Relaxed structures from a DFT study of Tl on Ga's site at the coherent twin boundary on (111) in GaP (F-43m); a rotation twin

They can include metastable forms, forms that only their symmetry keeps from distorting, and reference structures, such as a clean host or a free molecule. Many lattices were held, and may come from another functional. Learned potentials proposed many of the starting structures, and made any amorphous part.

A periodic cell with the fault and a point defect at one site (143 Ga, 144 P and 1 Tl atoms), relaxed in r2SCAN:
288
Lattice="11.5961 -6.695 0 0 13.3901 0 0 0 37.8991" pbc="T T T"
P 5.794 -3.344 2.349
P 9.661 -3.345 2.348
P 11.593 0.002 2.349
P 9.659 3.35 2.349
P 7.727 6.697 2.348
P 1.93 10.046 2.349
P 11.593 -6.693 2.351
P 3.862 0.003 2.35
P 7.727 0.002 2.35
P 1.929 3.35 2.35
P 5.794 3.35 2.351
P 3.862 6.698 2.35
Ga 7.728 -4.461 3.132
Ga 11.593 -4.461 3.138
Ga 1.929 -1.113 3.138
Ga 5.794 -1.113 3.138
Ga 9.66 -1.114 3.137
Ga 3.862 2.234 3.139
Ga 7.727 2.234 3.138
Ga 11.593 2.234 3.132
Ga 1.93 5.581 3.138
Ga 5.794 5.582 3.138
Ga 9.659 5.581 3.137
Ga 3.862 8.93 3.137
P 7.726 -4.461 5.496
P 11.592 -4.462 5.504
P 1.928 -1.113 5.504
P 5.794 -1.113 5.504
P 9.66 -1.114 5.502
P 3.861 2.234 5.505
P 7.726 2.234 5.504
P 11.592 2.234 5.496
P 1.928 5.581 5.504
P 5.793 5.581 5.504
P 9.658 5.581 5.502
P 3.861 8.93 5.502
Ga 9.656 -5.576 6.286
Ga 3.861 -2.229 6.291
Ga 7.727 -2.232 6.286
Ga 11.592 -2.23 6.291
Ga 1.929 1.118 6.293
Ga 5.793 1.118 6.293
Ga 9.661 1.119 6.286
Ga 3.861 4.465 6.293
Ga 7.726 4.466 6.291
Ga 11.591 4.463 6.286
Ga 1.927 7.815 6.286
Ga 5.796 7.815 6.286
P 7.729 -2.235 8.65
P 9.664 1.118 8.65
P 11.59 4.459 8.649
P 1.925 7.817 8.649
P 5.797 7.817 8.649
P 9.653 7.813 8.65
P 3.861 -2.23 8.656
P 11.592 -2.231 8.656
P 1.926 1.116 8.659
P 5.796 1.116 8.658
P 3.861 4.468 8.658
P 7.726 4.465 8.656
Ga 5.795 -3.344 9.449
Ga 9.661 -3.348 9.45
Ga 7.737 -0.005 9.434
Ga 11.594 0.001 9.449
Ga 9.658 3.347 9.45
Ga 3.861 6.708 9.434
Ga 7.724 6.696 9.45
Ga 11.582 6.69 9.434
Ga 1.928 10.046 9.45
Ga 3.861 0.001 9.452
Ga 1.928 3.349 9.451
Ga 5.795 3.349 9.452
P 9.664 -3.352 11.829
P 5.798 -3.343 11.829
P 3.863 0.001 11.831
P 7.749 -0.012 11.805
P 1.93 3.347 11.831
P 5.795 3.347 11.832
P 9.657 3.343 11.829
P 0.003 6.694 11.828
P 3.863 6.719 11.805
P 7.723 6.694 11.829
P 11.572 6.683 11.805
P 1.928 10.047 11.829
Ga 3.863 -2.231 12.622
Ga 7.734 -2.235 12.62
Ga 11.594 -2.232 12.622
Ga 1.905 1.101 12.587
Ga 5.82 1.101 12.588
Ga 9.666 1.112 12.62
Ga 3.862 4.492 12.587
Ga 7.727 4.463 12.623
Ga 11.588 4.46 12.62
Ga 1.93 7.817 12.62
Ga 5.795 7.817 12.62
Ga 9.655 7.808 12.62
P 1.793 1.034 14.933
P 5.937 1.034 14.933
P 3.865 4.623 14.933
P 7.752 -2.251 14.988
P 3.865 -2.228 14.99
P 9.69 1.104 14.988
P 11.574 4.444 14.988
P 0.005 4.459 14.99
P 7.725 4.459 14.99
P 1.928 7.837 14.988
P 5.802 7.837 14.988
P 9.637 7.799 14.988
Ga 11.554 -4.468 15.781
Ga 5.822 -1.153 15.781
Ga 9.67 -1.122 15.782
Tl 3.865 2.23 15.786
Ga 7.774 2.226 15.781
Ga 1.914 5.616 15.781
Ga 5.816 5.616 15.781
Ga 9.656 5.573 15.782
Ga 0 8.925 15.783
Ga 3.865 8.933 15.782
Ga 7.731 8.925 15.783
Ga 1.909 12.237 15.781
P 5.801 -1.119 18.151
P 9.667 -1.12 18.151
P 0.002 2.228 18.151
P 7.733 2.228 18.151
P 1.935 5.577 18.151
P 5.8 5.577 18.151
P 9.664 5.575 18.151
P 0.002 8.924 18.153
P 3.868 8.925 18.151
P 7.733 8.924 18.153
P 1.934 12.271 18.151
P 3.867 2.229 18.328
Ga 9.666 -3.352 18.943
Ga 7.735 -0.005 18.941
Ga 9.666 3.343 18.943
Ga 0.003 6.692 18.943
Ga 3.868 6.693 18.941
Ga 7.733 6.692 18.943
Ga 1.935 10.039 18.944
Ga 5.801 10.04 18.943
Ga 0.001 13.386 18.942
Ga 3.868 -0.029 18.982
Ga 1.913 3.357 18.982
Ga 5.822 3.357 18.981
P 9.666 -3.349 21.312
P 3.869 -0.02 21.342
P 7.734 -0.003 21.309
P 9.668 3.346 21.311
P 1.922 3.353 21.341
P 5.816 3.352 21.341
P 0.002 6.692 21.312
P 3.869 6.692 21.309
P 7.736 6.692 21.312
P 1.937 10.038 21.312
P 5.801 10.038 21.312
P 0.003 13.387 21.309
Ga 9.667 -5.581 22.099
Ga 7.733 -2.235 22.099
Ga 11.589 -2.229 22.118
Ga 1.934 1.112 22.106
Ga 5.804 1.111 22.106
Ga 9.666 1.114 22.099
Ga 3.869 4.463 22.106
Ga 7.745 4.466 22.118
Ga 1.935 7.807 22.099
Ga 5.803 7.806 22.099
Ga 3.869 11.143 22.118
Ga 0.005 11.155 22.099
P 9.668 -5.581 24.466
P 7.735 -2.234 24.466
P 1.935 1.113 24.472
P 5.804 1.113 24.472
P 9.667 1.114 24.466
P -0.001 4.464 24.48
P 3.87 4.462 24.472
P 7.741 4.464 24.48
P 1.937 7.808 24.466
P 5.802 7.808 24.466
P 3.87 11.15 24.48
P 0.005 11.156 24.466
Ga 7.735 -4.466 25.254
Ga 5.803 -1.119 25.258
Ga 9.663 -1.116 25.261
Ga 0.003 2.23 25.258
Ga 3.869 2.229 25.256
Ga 7.737 2.229 25.258
Ga 1.936 5.578 25.258
Ga 5.803 5.578 25.258
Ga 9.672 5.579 25.261
Ga 0.004 8.925 25.254
Ga 3.869 8.919 25.261
Ga 1.936 12.27 25.258
P 7.735 -4.465 27.619
P 1.937 -1.118 27.622
P 5.803 -1.118 27.622
P 9.666 -1.117 27.624
P 0.004 2.23 27.622
P 3.87 2.23 27.621
P 7.736 2.229 27.622
P 1.937 5.578 27.622
P 5.803 5.578 27.622
P 9.67 5.579 27.624
P 0.005 8.925 27.619
P 3.87 8.922 27.624
Ga 5.803 -3.35 28.414
Ga 9.667 -3.349 28.414
Ga 0.005 -0.001 28.417
Ga 3.87 -0.002 28.414
Ga 7.734 -0.001 28.417
Ga 1.937 3.346 28.413
Ga 5.803 3.346 28.414
Ga 9.668 3.346 28.414
Ga 0.004 6.694 28.414
Ga 3.87 6.692 28.417
Ga 7.736 6.693 28.414
Ga 1.937 10.04 28.414
P 5.801 -3.347 30.791
P 9.666 -3.348 30.791
P 0.003 0 30.793
P 3.868 0 30.791
P 7.733 0 30.793
P 1.935 3.348 30.791
P 5.8 3.348 30.791
P 9.666 3.347 30.791
P 0.002 6.695 30.791
P 3.868 6.695 30.793
P 7.733 6.695 30.791
P 1.935 10.043 30.791
Ga 7.733 -4.463 31.58
Ga 1.935 -1.116 31.581
Ga 5.8 -1.115 31.58
Ga 9.666 -1.116 31.58
Ga 0.002 2.233 31.58
Ga 3.867 2.232 31.58
Ga 7.733 2.232 31.58
Ga 1.935 5.579 31.58
Ga 5.8 5.579 31.58
Ga 9.665 5.579 31.58
Ga 0.002 8.927 31.58
Ga 3.867 8.927 31.58
P 7.731 -4.462 33.944
P 1.933 -1.115 33.944
P 5.798 -1.115 33.944
P 9.664 -1.115 33.944
P 0 2.233 33.944
P 3.865 2.233 33.944
P 7.731 2.233 33.944
P 1.933 5.581 33.944
P 5.798 5.58 33.944
P 9.663 5.58 33.944
P 0 8.928 33.944
P 3.866 8.928 33.944
Ga 9.663 -5.578 34.731
Ga 3.865 -2.23 34.731
Ga 7.731 -2.23 34.731
Ga 1.933 1.118 34.731
Ga 5.798 1.117 34.731
Ga 9.663 1.117 34.731
Ga 0 4.465 34.731
Ga 3.865 4.465 34.731
Ga 7.731 4.465 34.731
Ga 1.933 7.813 34.731
Ga 5.798 7.812 34.731
Ga 0 11.16 34.731
P 9.661 -5.577 37.096
P 3.863 -2.229 37.096
P 7.729 -2.229 37.096
P 11.595 -2.23 37.095
P 1.931 1.118 37.096
P 5.796 1.118 37.096
P 9.661 1.118 37.096
P 3.863 4.466 37.096
P 7.728 4.465 37.096
P 11.594 4.466 37.096
P 1.931 7.813 37.096
P 5.796 7.813 37.096
Ga 11.594 -6.693 37.884
Ga 5.796 -3.345 37.883
Ga 9.662 -3.345 37.882
Ga 3.863 0.003 37.884
Ga 7.729 0.003 37.884
Ga 11.594 0.002 37.883
Ga 1.931 3.35 37.884
Ga 5.796 3.35 37.884
Ga 9.661 3.35 37.883
Ga 3.863 6.698 37.884
Ga 7.728 6.697 37.882
Ga 1.931 10.046 37.883

A periodic cell with the fault and a point defect at one site (143 Ga, 144 P and 1 Tl atoms), relaxed in r2SCAN:
288
Lattice="11.5961 -6.695 0 0 13.3901 0 0 0 37.8991" pbc="T T T"
P 9.639 -3.336 2.348
P 3.868 -0.158 2.294
P 11.576 0.019 2.348
P 1.795 3.431 2.294
P 5.94 3.431 2.294
P 9.692 3.36 2.348
P 7.755 6.715 2.348
P 1.93 10.018 2.348
P 5.804 10.018 2.349
P 0.007 0.006 2.352
P 7.728 0.006 2.352
P 3.867 6.692 2.352
Ga 7.732 -4.461 3.144
Ga 11.556 -4.457 3.142
Ga 5.819 -1.152 3.142
Ga 9.658 -1.11 3.143
Tl 3.868 2.234 3.145
Ga 7.776 2.238 3.142
Ga 1.91 5.617 3.142
Ga 5.825 5.618 3.142
Ga 9.672 5.586 3.144
Ga 0.002 8.929 3.144
Ga 3.867 8.921 3.144
Ga 1.917 12.238 3.142
P 7.731 -4.461 5.513
P 1.933 -1.114 5.512
P 5.797 -1.114 5.512
P 9.662 -1.113 5.511
P 0 2.235 5.512
P 7.731 2.235 5.512
P 1.932 5.581 5.512
P 5.799 5.581 5.512
P 9.666 5.583 5.512
P 0 8.929 5.513
P 3.865 8.927 5.512
P 3.865 2.234 5.687
Ga 9.663 -5.576 6.304
Ga 3.865 -2.231 6.302
Ga 7.731 -2.229 6.303
Ga 11.594 -2.228 6.302
Ga 1.91 1.105 6.342
Ga 5.82 1.105 6.341
Ga 9.663 1.119 6.303
Ga 3.865 4.492 6.341
Ga 7.733 4.467 6.302
Ga 1.932 7.813 6.303
Ga 5.798 7.813 6.304
Ga 0.001 11.16 6.303
P 3.863 -2.23 8.669
P 7.731 -2.229 8.67
P 11.594 -2.23 8.669
P 1.916 1.11 8.7
P 5.811 1.11 8.699
P 9.663 1.116 8.67
P 3.864 4.482 8.699
P 7.73 4.466 8.669
P 11.592 4.465 8.67
P 1.932 7.815 8.671
P 5.795 7.815 8.671
P 9.661 7.811 8.671
Ga 5.798 -3.344 9.464
Ga 9.661 -3.348 9.464
Ga 3.863 0 9.47
Ga 7.74 -0.004 9.482
Ga 9.661 3.347 9.464
Ga 1.928 3.351 9.47
Ga 5.799 3.351 9.47
Ga 0 6.698 9.464
Ga 3.863 6.71 9.482
Ga 7.727 6.698 9.464
Ga 11.583 6.69 9.483
Ga 1.929 10.046 9.464
P 5.796 -3.345 11.843
P 9.661 -3.348 11.843
P 3.862 0 11.848
P 1.929 3.349 11.847
P 5.796 3.348 11.847
P 9.66 3.347 11.843
P -0.001 6.695 11.843
P 7.726 6.696 11.843
P 1.929 10.044 11.843
P 7.733 -0.002 11.856
P 3.863 6.701 11.856
P 11.588 6.693 11.856
Ga 7.729 -2.235 12.638
Ga 11.593 -2.231 12.635
Ga 1.928 1.115 12.635
Ga 5.796 1.115 12.636
Ga 9.664 1.116 12.638
Ga 3.863 4.465 12.635
Ga 7.729 4.464 12.635
Ga 11.591 4.46 12.638
Ga 1.928 7.814 12.638
Ga 5.797 7.814 12.638
Ga 9.656 7.812 12.638
Ga 3.862 11.158 12.635
P 7.728 -2.234 15.001
P 11.592 -2.232 14.999
P 1.929 1.115 15
P 5.795 1.115 15
P 9.662 1.115 15.001
P 3.862 4.463 15
P 7.728 4.463 14.999
P 11.592 4.461 15.002
P 1.928 7.811 15.002
P 5.796 7.811 15.002
P 9.658 7.81 15.002
P 3.862 11.157 14.999
Ga 11.592 -4.464 15.786
Ga 5.795 -1.117 15.786
Ga 9.66 -1.117 15.788
Ga 3.861 2.23 15.787
Ga 7.728 2.23 15.786
Ga 11.593 2.231 15.791
Ga 1.929 5.578 15.786
Ga 5.795 5.579 15.786
Ga 9.659 5.578 15.787
Ga 3.862 8.925 15.788
Ga 7.727 8.925 15.791
Ga 1.929 12.273 15.786
P 11.592 -4.466 18.152
P 5.794 -1.119 18.152
P 9.66 -1.119 18.153
P 3.861 2.228 18.152
P 7.727 2.228 18.152
P 11.592 2.229 18.155
P 1.929 5.576 18.152
P 5.794 5.576 18.152
P 9.66 5.576 18.153
P 3.862 8.924 18.153
P 7.727 8.923 18.155
P 1.929 12.271 18.152
Ga 9.66 -3.351 18.941
Ga 3.861 -0.004 18.94
Ga 7.727 -0.004 18.94
Ga 11.593 -0.004 18.941
Ga 1.929 3.344 18.94
Ga 5.794 3.344 18.94
Ga 9.659 3.344 18.941
Ga 3.862 6.691 18.94
Ga 7.727 6.691 18.941
Ga 11.592 6.692 18.94
Ga 1.929 10.039 18.941
Ga 5.794 10.04 18.941
P 9.662 -3.35 21.306
P 3.863 -0.003 21.305
P 7.729 -0.003 21.306
P 11.595 -0.003 21.306
P 1.931 3.344 21.305
P 5.796 3.344 21.305
P 9.661 3.345 21.306
P 3.864 6.692 21.305
P 7.729 6.692 21.306
P 11.594 6.692 21.306
P 1.931 10.04 21.306
P 5.796 10.04 21.306
Ga 7.729 -2.234 22.093
Ga 11.595 -2.235 22.093
Ga 1.931 1.113 22.093
Ga 5.796 1.113 22.093
Ga 9.662 1.113 22.093
Ga 3.863 4.461 22.093
Ga 7.729 4.46 22.093
Ga 11.594 4.46 22.093
Ga 1.932 7.808 22.093
Ga 5.796 7.808 22.093
Ga 9.662 7.808 22.093
Ga 3.864 11.156 22.093
P 7.731 -2.234 24.459
P 1.933 1.113 24.459
P 5.798 1.113 24.459
P 9.663 1.113 24.459
P 0 4.461 24.458
P 3.865 4.461 24.459
P 7.731 4.461 24.458
P 1.933 7.809 24.459
P 5.798 7.808 24.459
P 9.664 7.808 24.459
P 0 11.156 24.459
P 3.865 11.156 24.458
Ga 5.798 -1.118 25.246
Ga 9.664 -1.119 25.246
Ga 0 2.23 25.245
Ga 3.865 2.229 25.246
Ga 7.731 2.229 25.245
Ga 1.933 5.577 25.245
Ga 5.798 5.577 25.246
Ga 9.663 5.576 25.246
Ga 0 8.924 25.246
Ga 3.865 8.924 25.246
Ga 7.731 8.924 25.246
Ga 1.933 12.271 25.245
P 7.732 -4.465 27.61
P 1.935 -1.118 27.609
P 5.799 -1.118 27.61
P 9.665 -1.118 27.61
P 0.002 2.231 27.61
P 3.867 2.23 27.611
P 7.732 2.23 27.61
P 1.934 5.577 27.61
P 5.801 5.577 27.61
P 9.665 5.577 27.61
P 0.002 8.925 27.61
P 3.867 8.925 27.61
Ga 5.8 -3.35 28.404
Ga 9.665 -3.35 28.403
Ga 0.003 -0.001 28.399
Ga 3.867 -0.002 28.403
Ga 7.732 -0.002 28.4
Ga 1.935 3.346 28.403
Ga 5.8 3.345 28.404
Ga 9.665 3.345 28.403
Ga 0.002 6.693 28.404
Ga 3.867 6.692 28.4
Ga 7.733 6.694 28.403
Ga 1.934 10.041 28.403
P 5.801 -3.349 30.781
P 9.666 -3.348 30.781
P 0.005 0.001 30.776
P 3.868 0 30.781
P 7.731 0.001 30.776
P 1.936 3.347 30.781
P 5.801 3.347 30.781
P 9.667 3.347 30.781
P 0.003 6.695 30.781
P 3.868 6.691 30.776
P 7.734 6.695 30.781
P 1.936 10.041 30.781
Ga 7.734 -4.464 31.571
Ga 1.936 -1.116 31.569
Ga 5.801 -1.116 31.569
Ga 9.662 -1.114 31.564
Ga 0.003 2.231 31.569
Ga 3.868 2.231 31.572
Ga 7.734 2.231 31.569
Ga 1.936 5.579 31.569
Ga 5.801 5.579 31.569
Ga 9.67 5.581 31.565
Ga 0.003 8.926 31.571
Ga 3.868 8.922 31.565
P 7.734 -4.463 33.937
P 1.937 -1.115 33.933
P 5.799 -1.115 33.933
P 9.657 -1.11 33.926
P 0.004 2.234 33.933
P 3.869 2.232 33.938
P 7.733 2.234 33.933
P 1.935 5.579 33.933
P 5.802 5.579 33.933
P 9.676 5.585 33.927
P 0.003 8.927 33.937
P 3.868 8.917 33.927
Ga 9.669 -5.576 34.723
Ga 7.731 -2.23 34.723
Ga 11.588 -2.225 34.706
Ga 1.936 1.116 34.724
Ga 5.802 1.116 34.724
Ga 9.664 1.119 34.723
Ga 3.868 4.465 34.724
Ga 7.745 4.471 34.706
Ga 1.935 7.809 34.723
Ga 5.802 7.809 34.723
Ga 3.868 11.146 34.706
Ga 0.006 11.16 34.723
P 9.67 -5.574 37.091
P 7.729 -2.228 37.09
P 11.579 -2.218 37.065
P 1.936 1.118 37.092
P 5.801 1.118 37.092
P 9.663 1.121 37.09
P 3.869 4.465 37.092
P 7.755 4.477 37.066
P 1.935 7.808 37.09
P 5.802 7.808 37.091
P 3.868 11.137 37.066
P 0.008 11.162 37.091
Ga 3.869 -0.027 37.846
Ga 1.911 3.364 37.846
Ga 5.827 3.364 37.846
Ga 9.661 -3.342 37.879
Ga 0.004 0.003 37.883
Ga 7.733 0.003 37.882
Ga 11.594 0.005 37.879
Ga 9.672 3.352 37.879
Ga 3.868 6.696 37.883
Ga 7.739 6.7 37.879
Ga 1.936 10.038 37.879
Ga 5.801 10.039 37.879

A periodic cell with the fault and a point defect at one site (143 Ga, 144 P and 1 Tl atoms), relaxed in r2SCAN:
288
Lattice="11.5961 -6.695 0 0 13.3901 0 0 0 37.8991" pbc="T T T"
P 5.797 -3.347 2.357
P 9.663 -3.348 2.357
P 3.866 0 2.357
P 7.731 -0.001 2.358
P 1.933 3.347 2.357
P 5.8 3.348 2.357
P 9.664 3.346 2.357
P 0 6.693 2.357
P 3.865 6.694 2.358
P 7.73 6.695 2.357
P 1.932 10.042 2.357
P 0 -0.001 2.533
Ga 7.73 -4.463 3.147
Ga 5.798 -1.116 3.149
Ga 9.663 -1.117 3.149
Ga 3.867 2.232 3.147
Ga 7.731 2.231 3.149
Ga 1.933 5.578 3.149
Ga 5.798 5.579 3.149
Ga 0 8.925 3.147
Ga 3.865 8.926 3.149
Ga 1.955 -1.129 3.187
Ga 0 2.257 3.187
Ga 9.641 5.566 3.187
P 7.731 -4.464 5.515
P 1.947 -1.125 5.547
P 5.799 -1.118 5.517
P 9.664 -1.115 5.517
P 0 2.248 5.546
P 3.866 2.231 5.515
P 7.729 2.231 5.517
P 1.932 5.58 5.517
P 5.797 5.577 5.517
P 9.649 5.57 5.547
P 0 8.926 5.515
P 3.868 8.925 5.517
Ga 9.661 -5.578 6.311
Ga 3.877 -2.239 6.323
Ga 7.733 -2.232 6.304
Ga 1.936 1.117 6.311
Ga 5.798 1.113 6.304
Ga 9.662 1.117 6.304
Ga 0 4.476 6.323
Ga 3.864 4.463 6.304
Ga 7.72 4.456 6.323
Ga 1.934 7.812 6.304
Ga 5.799 7.808 6.304
Ga 0 11.155 6.311
P 9.662 -5.578 8.676
P 3.872 -2.235 8.683
P 7.732 -2.232 8.671
P 1.935 1.117 8.676
P 5.798 1.115 8.67
P 9.664 1.117 8.671
P 0.001 4.47 8.683
P 3.865 4.463 8.671
P 7.725 4.46 8.683
P 1.933 7.812 8.671
P 5.799 7.81 8.67
P 0.001 11.156 8.676
Ga 5.804 -3.35 9.471
Ga 9.664 -3.346 9.467
Ga 0.001 0 9.465
Ga 3.868 -0.001 9.468
Ga 7.732 0 9.464
Ga 1.934 3.349 9.467
Ga 5.794 3.345 9.471
Ga 9.663 3.347 9.468
Ga 0.001 6.701 9.471
Ga 3.866 6.695 9.464
Ga 7.73 6.695 9.467
Ga 1.935 10.042 9.468
P 5.801 -3.35 11.847
P 9.664 -3.348 11.845
P 0.001 -0.001 11.843
P 3.866 -0.001 11.845
P 7.731 -0.001 11.842
P 1.933 3.347 11.845
P 5.796 3.345 11.847
P 9.664 3.346 11.845
P 0.001 6.696 11.847
P 3.866 6.694 11.842
P 7.731 6.694 11.845
P 1.934 10.041 11.845
Ga 9.664 -5.581 12.633
Ga 3.866 -2.233 12.633
Ga 7.732 -2.232 12.634
Ga 1.933 1.114 12.633
Ga 5.799 1.113 12.634
Ga 9.663 1.115 12.634
Ga 0 4.463 12.633
Ga 3.865 4.463 12.634
Ga 7.731 4.462 12.633
Ga 1.934 7.81 12.635
Ga 5.798 7.808 12.634
Ga 0 11.157 12.633
P 9.664 -5.58 14.997
P 3.866 -2.233 14.997
P 7.732 -2.232 14.998
P 1.933 1.115 14.997
P 5.799 1.115 14.998
P 9.664 1.115 14.998
P 0.001 4.463 14.997
P 3.866 4.463 14.998
P 7.731 4.462 14.997
P 1.934 7.81 14.998
P 5.798 7.81 14.998
P 0.001 11.158 14.997
Ga 7.732 -4.465 15.784
Ga 1.934 -1.117 15.784
Ga 5.798 -1.117 15.785
Ga 9.664 -1.117 15.785
Ga 0 2.231 15.784
Ga 3.866 2.23 15.784
Ga 7.731 2.231 15.785
Ga 1.933 5.578 15.785
Ga 5.799 5.578 15.785
Ga 9.664 5.578 15.784
Ga 0 8.926 15.784
Ga 3.866 8.926 15.785
P 7.731 -4.464 18.15
P 1.933 -1.116 18.149
P 5.798 -1.116 18.15
P 0 2.231 18.149
P 3.866 2.231 18.15
P 9.664 5.579 18.149
P 0 8.926 18.15
P 9.664 -1.116 18.15
P 7.731 2.231 18.15
P 1.933 5.579 18.15
P 5.798 5.579 18.15
P 3.866 8.927 18.15
Ga 5.798 -3.348 18.937
Ga 9.664 -3.348 18.937
Ga 0 0 18.938
Ga 3.865 0 18.937
Ga 7.731 0 18.937
Ga 1.933 3.347 18.937
Ga 5.798 3.347 18.938
Ga 9.664 3.347 18.937
Ga 0 6.695 18.938
Ga 3.866 6.695 18.937
Ga 7.731 6.695 18.937
Ga 1.933 10.042 18.937
P 5.798 -3.347 21.303
P 9.664 -3.347 21.302
P 0 0.001 21.303
P 3.866 0.001 21.302
P 7.731 0.001 21.302
P 1.933 3.348 21.302
P 5.799 3.348 21.303
P 9.664 3.348 21.302
P 0 6.695 21.303
P 3.866 6.696 21.302
P 7.731 6.696 21.302
P 1.933 10.043 21.302
Ga 9.663 -5.578 22.09
Ga 3.865 -2.231 22.09
Ga 7.731 -2.231 22.089
Ga 1.933 1.117 22.09
Ga 5.798 1.117 22.089
Ga 9.664 1.117 22.089
Ga 0 4.464 22.09
Ga 3.865 4.464 22.089
Ga 7.731 4.464 22.09
Ga 1.933 7.812 22.089
Ga 5.798 7.812 22.089
Ga 0 11.159 22.09
P 9.664 -5.577 24.456
P 3.865 -2.23 24.456
P 7.731 -2.23 24.455
P 1.933 1.118 24.456
P 5.798 1.118 24.455
P 9.664 1.117 24.455
P 0 4.465 24.456
P 3.866 4.465 24.455
P 7.731 4.465 24.456
P 1.932 7.812 24.455
P 5.799 7.813 24.455
P 0 11.16 24.456
Ga 7.731 -4.462 25.243
Ga 1.933 -1.114 25.243
Ga 5.798 -1.113 25.241
Ga 9.663 -1.115 25.241
Ga 0 2.233 25.243
Ga 3.865 2.233 25.243
Ga 7.732 2.233 25.241
Ga 1.934 5.58 25.241
Ga 5.798 5.582 25.241
Ga 9.664 5.581 25.243
Ga 0 8.928 25.243
Ga 3.865 8.928 25.241
P 7.73 -4.461 27.608
P 1.933 -1.114 27.608
P 5.798 -1.112 27.605
P 9.662 -1.115 27.605
P 0 2.233 27.608
P 3.866 2.234 27.608
P 7.733 2.233 27.605
P 1.935 5.58 27.605
P 5.798 5.583 27.605
P 9.664 5.581 27.608
P 0 8.927 27.608
P 3.864 8.928 27.605
Ga 5.794 -3.344 28.395
Ga 9.664 -3.346 28.4
Ga 0 0.002 28.403
Ga 3.865 0.002 28.4
Ga 7.731 0.002 28.402
Ga 1.932 3.349 28.4
Ga 9.663 3.349 28.4
Ga 5.802 3.351 28.395
Ga 0 6.692 28.395
Ga 3.865 6.697 28.402
Ga 7.731 6.697 28.4
Ga 1.933 10.044 28.4
P 5.789 -3.341 30.77
P 9.662 -3.347 30.777
P 0 0.001 30.782
P 3.865 0.003 30.777
P 7.731 0.002 30.78
P 1.934 3.348 30.777
P 9.665 3.349 30.777
P 5.807 3.354 30.77
P 0 6.686 30.77
P 3.865 6.697 30.78
P 7.731 6.698 30.777
P 1.931 10.044 30.777
Ga 7.72 -4.456 31.553
Ga 1.933 -1.115 31.571
Ga 5.796 -1.112 31.569
Ga 9.663 -1.117 31.569
Ga 0 2.234 31.571
Ga 3.876 2.239 31.553
Ga 7.734 2.234 31.569
Ga 1.934 5.578 31.569
Ga 5.8 5.583 31.569
Ga 9.663 5.58 31.571
Ga 0 8.915 31.553
Ga 3.862 8.929 31.569
P 7.71 -4.451 33.911
P 1.932 -1.115 33.937
P 5.795 -1.112 33.935
P 9.662 -1.119 33.935
P 0 2.232 33.937
P 3.885 2.244 33.911
P 7.735 2.234 33.935
P 1.934 5.576 33.935
P 5.801 5.583 33.935
P 9.663 5.58 33.937
P 0 8.904 33.91
P 3.861 8.929 33.935
Ga 9.638 -5.564 34.69
Ga 3.864 -2.23 34.727
Ga 7.726 -2.228 34.723
Ga 1.957 1.131 34.691
Ga 5.803 1.119 34.723
Ga 9.663 1.111 34.723
Ga 0 4.463 34.727
Ga 3.87 4.467 34.723
Ga 7.731 4.465 34.727
Ga 1.933 7.806 34.723
Ga 5.793 7.814 34.723
Ga 0 11.131 34.69
P 9.524 -5.498 37.038
P 2.072 1.197 37.038
P 0 10.997 37.038
P 3.86 -2.229 37.096
P 7.709 -2.214 37.092
P 5.824 1.126 37.092
P 9.659 1.089 37.092
P 0 4.458 37.096
P 3.887 4.481 37.092
P 7.736 4.466 37.096
P 1.937 7.784 37.092
P 5.772 7.821 37.092
Ga 5.791 -3.343 37.888
Ga 9.639 -3.312 37.886
Tl 0 0 37.89
Ga 3.909 0.003 37.886
Ga 7.731 0 37.888
Ga 9.645 3.309 37.886
Ga 1.957 3.383 37.886
Ga 5.805 3.352 37.888
Ga 0 6.687 37.888
Ga 3.866 6.695 37.888
Ga 7.688 6.699 37.886
Ga 1.951 10.004 37.886
